Relaxed structures: RbO8

One point defect at a time was put into RbO8: Rb interstitial; Li interstitial. The perfect cell has 36 atoms. Its lattice was held, and the atoms relaxed.

A neutral Rb interstitial in RbO8 (P4/mmm), 36-atom cell, relaxed in r2SCAN+D3(BJ):
{"group": "I4/mmm", "cell": {"a": 10.127, "c": 10.817}, "sites": [["O", "16m", 0.1098, 0.1098, 0.1889], ["O", "16m", 0.1148, 0.1148, 0.3029], ["O", "32o", 0.1089, 0.3908, 0.1934], ["Rb", "2b", 0, 0, 0.5], ["Rb", "8h", 0.2401, 0.2401, 0]]}

A neutral Rb interstitial in RbO8 (P4/mmm), 36-atom cell, relaxed in rVV10:
{"group": "I4/mmm", "cell": {"a": 10.27, "c": 10.707}, "sites": [["O", "16m", 0.1101, 0.1101, 0.1851], ["O", "16m", 0.1161, 0.1161, 0.3022], ["O", "32o", 0.1097, 0.3902, 0.3083], ["Rb", "2b", 0, 0, 0.5], ["Rb", "8h", 0.2428, 0.2428, 0]]}

A neutral Li interstitial in RbO8 (P4/mmm), 36-atom cell, relaxed in r2SCAN+D3(BJ):
{"group": "I4/mmm", "cell": {"a": 10.127, "c": 10.817}, "sites": [["Li", "2b", 0, 0, 0.5], ["O", "16m", 0.1073, 0.1073, 0.2362], ["O", "16m", 0.1156, 0.1156, 0.3504], ["O", "32o", 0.1066, 0.3889, 0.1934], ["Rb", "8h", 0.2185, 0.2185, 0]]}

A neutral Li interstitial in RbO8 (P4/mmm), 36-atom cell, relaxed in rVV10:
{"group": "I4/mmm", "cell": {"a": 10.27, "c": 10.707}, "sites": [["Li", "2b", 0, 0, 0.5], ["O", "16m", 0.108, 0.108, 0.2332], ["O", "16m", 0.1165, 0.1165, 0.3506], ["O", "32o", 0.1074, 0.388, 0.1918], ["Rb", "8h", 0.2183, 0.2183, 0]]}
